Relaxed structures from a DFT study of Ir on Cu's site at the 1/2⟨110⟩ edge dislocation in Cu (Fm-3m)

They can include metastable forms and reference structures, such as a clean host or a free molecule. Learned potentials proposed many of the starting structures, and made any amorphous part.

The defect in the dipole's cell (Cu743Ir), relaxed in PBEsol with the first 500 atoms held:
744
Lattice="39.2928 0 0 0.0652 24.6673 2.1821 0 0 8.7284" pbc="T T T"
Cu 5.089 1.185 0.643
Cu 7.713 1.241 0.63
Cu 12.999 1.242 0.629
Cu 15.63 1.194 0.639
Cu 10.354 1.254 0.627
Cu 18.799 7.198 0.646
Cu 26.096 0.787 0.714
Cu 28.706 0.751 0.716
Cu 31.32 0.75 0.717
Cu 33.928 0.782 0.716
Cu 23.487 0.863 0.704
Cu 36.534 0.855 0.705
Cu 20.872 0.974 0.684
Cu 39.145 0.963 0.687
Cu 2.47 1.083 0.664
Cu 18.251 1.096 0.66
Cu 4.413 7.314 0.707
Cu 16.393 7.328 0.745
Cu 6.801 7.376 0.841
Cu 14.007 7.36 0.882
Cu 9.194 7.347 0.952
Cu 11.606 7.337 0.968
Cu 11.69 3.262 1.247
Cu 1.09 3.043 1.344
Cu 19.637 3.057 1.338
Cu 3.714 3.163 1.313
Cu 6.355 3.248 1.277
Cu 14.358 3.248 1.267
Cu 17.007 3.177 1.303
Cu 9.016 3.266 1.251
Cu 35.009 8.998 1.342
Cu 27.433 2.8 1.384
Cu 30.016 2.782 1.385
Cu 32.599 2.797 1.386
Cu 35.184 2.846 1.381
Cu 22.25 2.94 1.364
Cu 24.846 2.852 1.379
Cu 37.776 2.931 1.367
Cu 37.483 9.075 1.36
Cu 0.648 9.191 1.385
Cu 3.089 9.328 1.43
Cu 37.361 15.303 1.44
Cu 5.526 9.432 1.498
Cu 15.269 9.433 1.52
Cu 0.508 15.44 1.487
Cu 2.964 15.559 1.514
Cu 5.437 15.64 1.531
Cu 7.921 15.679 1.546
Cu 12.893 15.679 1.548
Cu 10.399 9.442 1.607
Cu 12.832 9.444 1.587
Cu 7.966 9.455 1.571
Cu 10.407 15.689 1.554
Cu 10.356 5.27 1.825
Cu 13.034 5.269 1.841
Cu 4.961 5.233 1.935
Cu 15.742 5.24 1.909
Cu 7.671 5.276 1.856
Cu 21.044 5.02 2.031
Cu 38.989 5.01 2.039
Cu 2.3 5.124 2.001
Cu 18.425 5.138 1.986
Cu 28.745 4.833 2.072
Cu 31.298 4.831 2.073
Cu 23.625 4.925 2.056
Cu 26.189 4.862 2.068
Cu 33.853 4.858 2.071
Cu 36.414 4.918 2.061
Cu 36.209 11.102 2.103
Cu 38.665 11.208 2.132
Cu 1.818 11.341 2.164
Cu 4.266 11.46 2.203
Cu 6.72 11.522 2.248
Cu 36.041 17.319 2.158
Cu 38.456 17.451 2.243
Cu 32.718 23.4 2.246
Cu 35.344 23.451 2.234
Cu 37.963 23.549 2.213
Cu 1.288 23.669 2.191
Cu 19.561 23.681 2.189
Cu 3.9 23.779 2.171
Cu 16.947 23.789 2.17
Cu 6.506 23.856 2.16
Cu 9.114 23.892 2.158
Cu 11.727 23.894 2.159
Cu 14.338 23.862 2.16
Cu 9.175 11.532 2.286
Cu 11.625 11.528 2.291
Cu 14.078 11.518 2.26
Cu 1.626 17.575 2.27
Cu 4.123 17.67 2.273
Cu 6.636 17.729 2.274
Cu 14.188 17.732 2.275
Cu 9.154 17.755 2.276
Cu 11.671 17.755 2.277
Cu 3.779 1.138 2.835
Cu 6.399 1.22 2.817
Cu 14.316 1.224 2.814
Cu 16.941 1.15 2.831
Cu 9.031 1.251 2.81
Cu 11.678 1.251 2.809
Cu 32.547 6.896 2.782
Cu 35.064 6.934 2.784
Cu 37.572 7.008 2.784
Cu 0.765 7.115 2.794
Cu 3.209 7.248 2.841
Cu 30.013 0.746 2.898
Cu 24.791 0.82 2.893
Cu 27.4 0.765 2.898
Cu 32.625 0.761 2.899
Cu 35.231 0.814 2.894
Cu 22.18 0.915 2.877
Cu 37.838 0.906 2.879
Cu 1.16 1.023 2.858
Cu 19.562 1.036 2.854
Cu 17.591 7.269 2.869
Cu 37.408 13.226 2.871
Cu 0.561 13.357 2.907
Cu 3.01 13.484 2.937
Cu 5.608 7.36 2.953
Cu 15.2 7.36 2.996
Cu 5.47 13.57 2.965
Cu 7.936 13.607 2.993
Cu 10.403 13.612 3.007
Cu 12.869 13.604 2.997
Cu 0.148 19.567 3.039
Cu 2.738 19.674 3.008
Cu 5.306 19.753 2.991
Cu 7.864 19.8 2.985
Cu 10.417 19.815 2.985
Cu 12.971 19.803 2.987
Cu 15.529 19.76 2.993
Cu 12.81 7.347 3.118
Cu 7.995 7.365 3.088
Cu 36.807 19.45 3.092
Cu 10.399 7.336 3.155
Cu 7.683 3.263 3.444
Cu 10.353 3.264 3.428
Cu 13.026 3.259 3.437
Cu 20.946 2.996 3.534
Cu 39.077 2.984 3.539
Cu 2.4 3.104 3.512
Cu 18.324 3.12 3.504
Cu 5.032 3.214 3.477
Cu 15.685 3.222 3.467
Cu 33.767 8.975 3.517
Cu 36.248 9.031 3.533
Cu 26.14 2.821 3.565
Cu 28.725 2.787 3.567
Cu 31.308 2.786 3.568
Cu 33.891 2.817 3.567
Cu 23.549 2.892 3.555
Cu 36.479 2.884 3.558
Cu 38.715 9.129 3.553
Cu 1.87 9.259 3.587
Cu 4.307 9.389 3.643
Cu 36.143 15.245 3.589
Cu 38.58 15.371 3.648
Cu 14.05 9.445 3.74
Cu 16.489 9.4 3.664
Cu 6.747 9.452 3.719
Cu 1.733 15.503 3.684
Cu 4.199 15.605 3.705
Cu 6.678 15.664 3.721
Cu 9.164 15.687 3.733
Cu 11.65 15.686 3.735
Cu 14.135 15.665 3.723
Cu 38.032 21.527 3.731
Cu 1.356 21.648 3.703
Cu 3.956 21.751 3.683
Cu 6.545 21.821 3.673
Cu 14.296 21.827 3.674
Cu 16.885 21.76 3.683
Cu 9.128 21.856 3.671
Cu 11.711 21.858 3.672
Cu 9.183 9.448 3.778
Cu 11.615 9.441 3.786
Cu 35.399 21.422 3.766
Cu 9.018 5.274 4.016
Cu 11.693 5.269 4.009
Cu 17.093 5.196 4.133
Cu 6.315 5.265 4.074
Cu 14.385 5.262 4.051
Cu 24.909 4.889 4.246
Cu 35.132 4.884 4.25
Cu 22.338 4.968 4.228
Cu 37.699 4.961 4.234
Cu 0.993 5.065 4.204
Cu 19.741 5.077 4.194
Cu 3.622 5.183 4.154
Cu 27.468 4.844 4.253
Cu 30.021 4.828 4.255
Cu 32.575 4.841 4.255
Cu 34.978 11.068 4.271
Cu 37.438 11.149 4.3
Cu 0.595 11.273 4.329
Cu 5.203 23.822 4.347
Cu 15.642 23.831 4.346
Cu 7.809 23.879 4.34
Cu 10.42 23.897 4.341
Cu 13.033 23.882 4.341
Cu 3.041 11.406 4.365
Cu 5.492 11.499 4.407
Cu 15.305 11.501 4.418
Cu 37.243 17.382 4.391
Cu 0.389 17.517 4.444
Cu 31.399 23.391 4.43
Cu 34.033 23.419 4.424
Cu 36.653 23.495 4.406
Cu 39.272 23.609 4.384
Cu 2.595 23.727 4.363
Cu 18.253 23.739 4.361
Cu 7.948 11.531 4.452
Cu 10.4 11.53 4.475
Cu 12.851 11.526 4.461
Cu 2.872 17.626 4.455
Cu 5.379 17.704 4.455
Cu 7.895 17.745 4.457
Cu 12.93 17.747 4.459
Cu 10.413 17.758 4.459
Cu 20.872 0.974 5.048
Cu 2.47 1.083 5.029
Cu 18.251 1.096 5.024
Cu 5.089 1.185 5.007
Cu 7.713 1.241 4.994
Cu 12.999 1.242 4.993
Cu 15.63 1.194 5.003
Cu 10.354 1.254 4.991
Cu 31.288 6.888 4.963
Cu 33.806 6.911 4.966
Cu 36.32 6.966 4.966
Cu 38.819 7.058 4.969
Cu 1.993 7.179 4.992
Cu 18.799 7.198 5.011
Cu 36.183 13.174 5.033
Cu 26.096 0.787 5.079
Cu 28.706 0.751 5.08
Cu 31.32 0.75 5.081
Cu 33.928 0.782 5.08
Cu 23.487 0.863 5.068
Cu 36.534 0.855 5.07
Cu 39.145 0.963 5.051
Cu 4.413 7.314 5.071
Cu 16.393 7.328 5.109
Cu 38.631 13.289 5.072
Cu 1.784 13.423 5.105
Cu 4.239 13.533 5.133
Cu 6.801 7.376 5.206
Cu 14.007 7.36 5.246
Cu 6.703 13.594 5.162
Cu 9.17 13.612 5.185
Cu 11.636 13.61 5.187
Cu 14.101 13.593 5.167
Cu 38.132 19.508 5.243
Cu 1.447 19.623 5.204
Cu 4.023 19.717 5.18
Cu 6.586 19.781 5.169
Cu 9.141 19.811 5.166
Cu 11.694 19.812 5.167
Cu 14.249 19.785 5.171
Cu 9.194 7.347 5.316
Cu 11.606 7.337 5.332
Cu 35.464 19.403 5.313
Cu 6.355 3.248 5.641
Cu 14.358 3.248 5.632
Cu 9.016 3.266 5.615
Cu 11.69 3.262 5.612
Cu 27.433 2.8 5.749
Cu 35.184 2.846 5.746
Cu 22.25 2.94 5.728
Cu 24.846 2.852 5.743
Cu 37.776 2.931 5.731
Cu 1.09 3.043 5.708
Cu 19.637 3.057 5.702
Cu 3.714 3.163 5.677
Cu 17.007 3.177 5.668
Cu 35.009 8.998 5.707
Cu 37.483 9.075 5.724
Cu 30.016 2.782 5.75
Cu 32.599 2.797 5.75
Cu 0.648 9.191 5.75
Cu 3.089 9.328 5.794
Cu 37.361 15.303 5.804
Cu 5.526 9.432 5.862
Cu 15.269 9.433 5.884
Cu 7.966 9.455 5.936
Cu 0.508 15.44 5.851
Cu 2.964 15.559 5.878
Cu 5.437 15.64 5.896
Cu 7.921 15.679 5.91
Cu 10.407 15.689 5.918
Cu 12.893 15.679 5.912
Cu 36.717 21.469 5.93
Cu 39.343 21.589 5.898
Cu 2.658 21.703 5.874
Cu 5.251 21.791 5.859
Cu 7.837 21.843 5.854
Cu 13.003 21.847 5.855
Cu 15.589 21.798 5.86
Cu 10.42 21.861 5.854
Cu 10.399 9.442 5.971
Cu 12.832 9.444 5.951
Cu 34.075 21.391 5.966
Cu 7.671 5.276 6.22
Cu 10.356 5.27 6.189
Cu 13.034 5.268 6.205
Cu 18.425 5.138 6.35
Cu 4.961 5.233 6.299
Cu 15.742 5.24 6.273
Cu 28.745 4.833 6.436
Cu 31.298 4.831 6.437
Cu 23.625 4.925 6.421
Cu 26.189 4.862 6.432
Cu 33.853 4.858 6.435
Cu 36.414 4.918 6.425
Cu 21.044 5.02 6.395
Cu 38.989 5.01 6.403
Cu 2.3 5.124 6.365
Cu 36.209 11.102 6.468
Cu 38.665 11.208 6.496
Cu 1.818 11.341 6.528
Cu 36.041 17.319 6.522
Cu 3.9 23.779 6.536
Cu 16.947 23.789 6.534
Cu 6.506 23.856 6.524
Cu 9.114 23.892 6.523
Cu 11.727 23.894 6.523
Cu 14.338 23.862 6.525
Cu 4.266 11.46 6.567
Cu 6.72 11.522 6.612
Cu 9.175 11.532 6.65
Cu 14.078 11.518 6.624
Cu 38.456 17.451 6.607
Cu 1.626 17.575 6.634
Cu 4.123 17.67 6.637
Cu 6.636 17.729 6.638
Cu 14.188 17.732 6.639
Cu 9.154 17.755 6.641
Cu 11.671 17.755 6.642
Cu 32.718 23.4 6.61
Cu 35.344 23.451 6.598
Cu 37.963 23.549 6.577
Cu 1.288 23.669 6.555
Cu 19.561 23.681 6.553
Cu 11.625 11.528 6.655
Cu 32.547 6.896 7.146
Cu 35.064 6.934 7.148
Cu 37.572 7.008 7.148
Cu 22.18 0.915 7.241
Cu 37.838 0.906 7.243
Cu 1.16 1.023 7.222
Cu 19.562 1.036 7.218
Cu 3.779 1.138 7.199
Cu 6.399 1.22 7.181
Cu 14.316 1.224 7.178
Cu 16.941 1.15 7.195
Cu 9.031 1.251 7.173
Cu 11.678 1.251 7.173
Cu 0.765 7.115 7.157
Cu 3.209 7.248 7.204
Cu 17.591 7.269 7.233
Cu 37.408 13.226 7.235
Cu 30.013 0.746 7.262
Cu 24.791 0.82 7.256
Cu 27.4 0.765 7.262
Cu 32.625 0.761 7.263
Cu 35.231 0.814 7.258
Cu 5.608 7.36 7.316
Cu 0.561 13.357 7.271
Cu 3.01 13.484 7.302
Cu 5.47 13.57 7.33
Cu 7.864 19.8 7.349
Cu 10.417 19.815 7.349
Cu 15.2 7.36 7.36
Cu 7.936 13.607 7.357
Cu 10.403 13.612 7.371
Cu 12.869 13.604 7.362
Cu 0.148 19.567 7.403
Cu 2.738 19.674 7.372
Cu 5.306 19.753 7.355
Cu 12.971 19.803 7.351
Cu 15.529 19.76 7.357
Cu 10.399 7.336 7.519
Cu 12.809 7.347 7.482
Cu 7.995 7.365 7.452
Cu 36.807 19.45 7.456
Cu 5.032 3.214 7.841
Cu 15.685 3.222 7.83
Cu 7.683 3.263 7.808
Cu 10.353 3.264 7.792
Cu 13.026 3.259 7.801
Cu 26.14 2.821 7.929
Cu 28.725 2.787 7.931
Cu 31.308 2.786 7.932
Cu 33.891 2.817 7.931
Cu 23.549 2.892 7.919
Cu 36.479 2.884 7.921
Cu 20.946 2.996 7.898
Cu 39.077 2.984 7.902
Cu 2.4 3.104 7.875
Cu 18.324 3.12 7.868
Cu 33.767 8.975 7.881
Cu 36.248 9.031 7.896
Cu 38.715 9.129 7.917
Cu 1.87 9.259 7.951
Cu 4.307 9.389 8.007
Cu 16.489 9.4 8.028
Cu 36.143 15.245 7.954
Cu 38.58 15.371 8.013
Cu 1.733 15.503 8.049
Cu 3.956 21.751 8.048
Cu 6.545 21.821 8.037
Cu 14.296 21.827 8.038
Cu 16.885 21.76 8.048
Cu 9.128 21.856 8.036
Cu 11.711 21.858 8.036
Cu 9.183 9.448 8.142
Cu 14.05 9.445 8.104
Cu 6.747 9.452 8.083
Cu 4.199 15.605 8.07
Cu 6.678 15.664 8.086
Cu 9.164 15.687 8.098
Cu 11.65 15.686 8.099
Cu 14.135 15.665 8.088
Cu 35.399 21.422 8.13
Cu 38.032 21.527 8.095
Cu 1.356 21.648 8.067
Cu 11.615 9.441 8.15
Cu 6.315 5.265 8.438
Cu 9.018 5.274 8.38
Cu 11.693 5.269 8.373
Cu 14.385 5.262 8.414
Cu 3.622 5.183 8.518
Cu 17.093 5.196 8.497
Cu 27.468 4.844 8.616
Cu 30.021 4.828 8.618
Cu 32.575 4.841 8.619
Cu 24.909 4.889 8.609
Cu 35.132 4.884 8.613
Cu 22.338 4.968 8.592
Cu 37.699 4.961 8.597
Cu 0.993 5.065 8.568
Cu 19.741 5.077 8.558
Cu 34.978 11.068 8.635
Cu 37.438 11.149 8.663
Cu 0.595 11.273 8.693
Cu 3.041 11.406 8.729
Cu 39.272 23.609 8.749
Cu 2.595 23.727 8.727
Cu 18.253 23.739 8.725
Cu 5.203 23.822 8.711
Cu 15.642 23.831 8.711
Cu 7.809 23.879 8.705
Cu 10.42 23.897 8.706
Cu 13.033 23.882 8.706
Cu 5.492 11.499 8.771
Cu 7.948 11.531 8.816
Cu 10.4 11.53 8.839
Cu 12.851 11.526 8.825
Cu 15.305 11.501 8.782
Cu 37.243 17.382 8.756
Cu 0.389 17.517 8.809
Cu 2.872 17.626 8.82
Cu 5.379 17.704 8.82
Cu 7.895 17.745 8.822
Cu 12.93 17.747 8.823
Cu 10.413 17.758 8.824
Cu 31.399 23.391 8.795
Cu 34.033 23.419 8.789
Cu 36.653 23.495 8.771
Cu 31.288 6.888 9.327
Cu 33.806 6.911 9.329
Cu 36.32 6.966 9.33
Cu 38.819 7.058 9.332
Cu 1.993 7.179 9.356
Cu 36.183 13.174 9.398
Cu 38.631 13.289 9.437
Cu 1.784 13.423 9.47
Cu 4.239 13.533 9.498
Cu 6.703 13.594 9.527
Cu 9.17 13.612 9.549
Cu 14.101 13.593 9.532
Cu 4.023 19.717 9.545
Cu 6.586 19.781 9.534
Cu 9.141 19.811 9.531
Cu 11.694 19.812 9.532
Cu 14.249 19.785 9.536
Cu 11.636 13.61 9.552
Cu 38.132 19.508 9.608
Cu 1.447 19.623 9.568
Cu 35.464 19.403 9.677
Cu 2.658 21.703 10.239
Cu 5.251 21.791 10.224
Cu 7.837 21.843 10.218
Cu 13.003 21.847 10.22
Cu 15.589 21.798 10.224
Cu 10.42 21.861 10.219
Cu 34.075 21.391 10.331
Cu 36.717 21.469 10.295
Cu 39.343 21.589 10.263
Cu 25.07 8.997 1.347
Cu 27.553 8.962 1.329
Cu 30.038 8.955 1.322
Cu 32.525 8.962 1.328
Cu 22.598 9.079 1.366
Cu 20.146 9.207 1.396
Cu 17.708 9.345 1.447
Ir 25.177 15.215 1.364
Cu 34.928 15.207 1.37
Cu 22.688 15.314 1.436
Cu 20.278 15.451 1.48
Cu 15.37 15.644 1.532
Cu 17.835 15.569 1.511
Cu 28.857 17.312 1.912
Cu 31.264 17.301 1.919
Cu 26.46 17.314 2.007
Cu 33.657 17.27 2.021
Cu 26.347 11.042 2.079
Cu 28.812 11.034 2.053
Cu 31.279 11.031 2.054
Cu 33.745 11.046 2.075
Cu 23.881 11.099 2.109
Cu 21.428 11.219 2.135
Cu 24.047 17.36 2.147
Cu 18.981 11.356 2.17
Cu 16.532 11.468 2.211
Cu 21.639 17.465 2.234
Cu 27.433 23.408 2.246
Cu 30.08 23.394 2.25
Cu 24.802 23.46 2.235
Cu 22.18 23.56 2.212
Cu 19.186 17.587 2.268
Cu 16.696 17.678 2.273
Cu 24.998 6.937 2.785
Cu 27.513 6.898 2.782
Cu 30.03 6.885 2.78
Cu 22.494 7.015 2.788
Cu 20.019 7.129 2.805
Cu 25.143 13.122 2.844
Cu 27.603 13.115 2.787
Cu 30.052 13.115 2.764
Cu 32.502 13.112 2.783
Cu 34.957 13.138 2.828
Cu 22.686 13.233 2.873
Cu 20.241 13.37 2.904
Cu 17.792 13.494 2.936
Cu 15.333 13.572 2.969
Cu 20.689 19.581 3.044
Cu 18.098 19.686 3.01
Cu 23.328 19.473 3.103
Cu 26.044 19.4 3.188
Cu 28.733 19.377 3.226
Cu 31.409 19.372 3.226
Cu 34.109 19.376 3.173
Cu 23.833 9.035 3.539
Cu 26.311 8.977 3.521
Cu 28.795 8.957 3.506
Cu 31.281 8.956 3.505
Cu 26.42 15.2 3.543
Cu 28.848 15.204 3.461
Cu 31.275 15.198 3.46
Cu 33.706 15.19 3.513
Cu 21.37 9.141 3.561
Cu 18.926 9.277 3.601
Cu 23.945 15.258 3.601
Cu 21.508 15.383 3.643
Cu 19.068 15.515 3.681
Cu 16.609 15.612 3.704
Cu 22.103 21.544 3.735
Cu 19.486 21.661 3.704
Cu 24.745 21.435 3.77
Cu 27.407 21.395 3.802
Cu 30.074 21.38 3.811
Cu 32.746 21.38 3.798
Cu 27.651 17.3 4.132
Cu 30.058 17.31 4.086
Cu 32.463 17.285 4.141
Cu 27.578 11.041 4.245
Cu 30.045 11.032 4.232
Cu 32.512 11.035 4.244
Cu 25.114 11.07 4.279
Cu 22.655 11.16 4.304
Cu 20.204 11.287 4.333
Cu 25.255 17.296 4.257
Cu 34.848 17.279 4.274
Cu 17.757 11.418 4.371
Cu 22.855 17.398 4.377
Cu 20.421 17.528 4.439
Cu 26.115 23.429 4.423
Cu 28.755 23.397 4.432
Cu 23.492 23.505 4.407
Cu 20.869 23.622 4.384
Cu 17.945 17.638 4.454
Cu 15.443 17.71 4.457
Cu 26.255 6.914 4.965
Cu 28.771 6.89 4.963
Cu 23.744 6.972 4.968
Cu 21.252 7.069 4.975
Cu 26.373 13.123 4.996
Cu 28.827 13.116 4.951
Cu 31.277 13.111 4.951
Cu 33.73 13.119 4.986
Cu 23.913 13.181 5.039
Cu 21.463 13.299 5.068
Cu 19.016 13.435 5.103
Cu 16.563 13.539 5.134
Cu 19.39 19.636 5.208
Cu 16.811 19.728 5.182
Cu 24.681 19.416 5.32
Cu 22.002 19.522 5.253
Cu 27.395 19.381 5.393
Cu 30.073 19.376 5.414
Cu 32.754 19.368 5.389
Cu 30.059 15.203 5.633
Cu 25.071 9.002 5.712
Cu 27.552 8.967 5.693
Cu 30.039 8.954 5.685
Cu 32.525 8.961 5.692
Cu 22.6 9.086 5.73
Cu 25.18 15.217 5.727
Cu 27.628 15.199 5.668
Cu 32.489 15.19 5.662
Cu 34.925 15.206 5.734
Cu 20.145 9.206 5.76
Cu 17.707 9.344 5.811
Cu 22.731 15.312 5.788
Cu 20.293 15.45 5.844
Cu 15.373 15.644 5.897
Cu 17.842 15.568 5.874
Cu 23.424 21.478 5.933
Cu 20.793 21.6 5.901
Cu 18.183 21.715 5.875
Cu 26.072 21.405 5.965
Cu 28.739 21.383 5.991
Cu 31.413 21.379 5.99
Cu 28.85 17.307 6.278
Cu 31.262 17.301 6.282
Cu 28.815 11.032 6.417
Cu 31.28 11.03 6.417
Cu 33.746 11.046 6.439
Cu 26.347 11.05 6.445
Cu 26.45 17.289 6.364
Cu 33.656 17.27 6.385
Cu 23.881 11.108 6.474
Cu 21.425 11.216 6.499
Cu 18.979 11.354 6.532
Cu 24.058 17.329 6.496
Cu 16.532 11.467 6.576
Cu 21.647 17.459 6.597
Cu 19.19 17.586 6.631
Cu 16.697 17.678 6.638
Cu 27.432 23.407 6.61
Cu 30.077 23.391 6.613
Cu 24.803 23.459 6.599
Cu 22.181 23.559 6.577
Cu 24.998 6.937 7.149
Cu 27.513 6.898 7.145
Cu 30.03 6.885 7.144
Cu 27.605 13.113 7.147
Cu 30.054 13.113 7.127
Cu 32.505 13.111 7.147
Cu 22.494 7.015 7.15
Cu 20.019 7.128 7.168
Cu 25.143 13.141 7.191
Cu 34.958 13.138 7.192
Cu 22.681 13.229 7.23
Cu 20.237 13.366 7.266
Cu 17.789 13.492 7.301
Cu 15.332 13.572 7.333
Cu 20.693 19.578 7.409
Cu 18.098 19.685 7.375
Cu 26.04 19.395 7.539
Cu 34.108 19.376 7.537
Cu 23.34 19.458 7.466
Cu 28.736 19.378 7.591
Cu 31.412 19.372 7.59
Cu 28.849 15.202 7.821
Cu 31.275 15.197 7.821
Cu 23.832 9.032 7.902
Cu 26.311 8.975 7.883
Cu 28.797 8.954 7.87
Cu 31.282 8.955 7.869
Cu 21.368 9.136 7.925
Cu 26.414 15.201 7.854
Cu 33.707 15.19 7.877
Cu 23.938 15.251 7.912
Cu 18.925 9.276 7.965
Cu 21.508 15.377 8.001
Cu 19.068 15.513 8.042
Cu 16.609 15.611 8.068
Cu 24.745 21.434 8.133
Cu 22.108 21.536 8.097
Cu 19.487 21.659 8.068
Cu 27.404 21.391 8.164
Cu 30.076 21.381 8.175
Cu 32.747 21.38 8.163
Cu 30.058 17.308 8.448
Cu 27.652 17.301 8.49
Cu 32.462 17.283 8.506
Cu 27.583 11.032 8.609
Cu 30.048 11.029 8.595
Cu 32.513 11.035 8.608
Cu 25.113 11.062 8.637
Cu 25.256 17.315 8.604
Cu 34.848 17.278 8.638
Cu 22.649 11.149 8.666
Cu 20.201 11.284 8.697
Cu 17.757 11.418 8.736
Cu 22.855 17.386 8.737
Cu 20.87 23.62 8.747
Cu 20.424 17.525 8.802
Cu 17.947 17.636 8.818
Cu 15.444 17.71 8.821
Cu 26.116 23.427 8.787
Cu 28.754 23.396 8.795
Cu 23.491 23.504 8.77
Cu 26.255 6.912 9.329
Cu 28.771 6.887 9.327
Cu 23.743 6.97 9.332
Cu 21.251 7.066 9.339
Cu 26.386 13.097 9.344
Cu 28.834 13.111 9.316
Cu 31.28 13.111 9.314
Cu 23.899 13.15 9.388
Cu 33.731 13.119 9.351
Cu 21.456 13.294 9.433
Cu 19.014 13.434 9.466
Cu 16.562 13.539 9.499
Cu 16.812 19.727 9.547
Cu 22.009 19.517 9.615
Cu 19.391 19.635 9.57
Cu 24.688 19.426 9.688
Cu 27.401 19.389 9.757
Cu 30.074 19.377 9.776
Cu 32.754 19.368 9.753
Cu 27.665 15.201 10.022
Cu 30.072 15.203 9.998
Cu 32.495 15.19 10.026
Cu 18.184 21.714 10.238
Cu 26.074 21.407 10.334
Cu 23.423 21.482 10.297
Cu 20.795 21.599 10.263
Cu 28.744 21.39 10.356
Cu 31.412 21.379 10.354
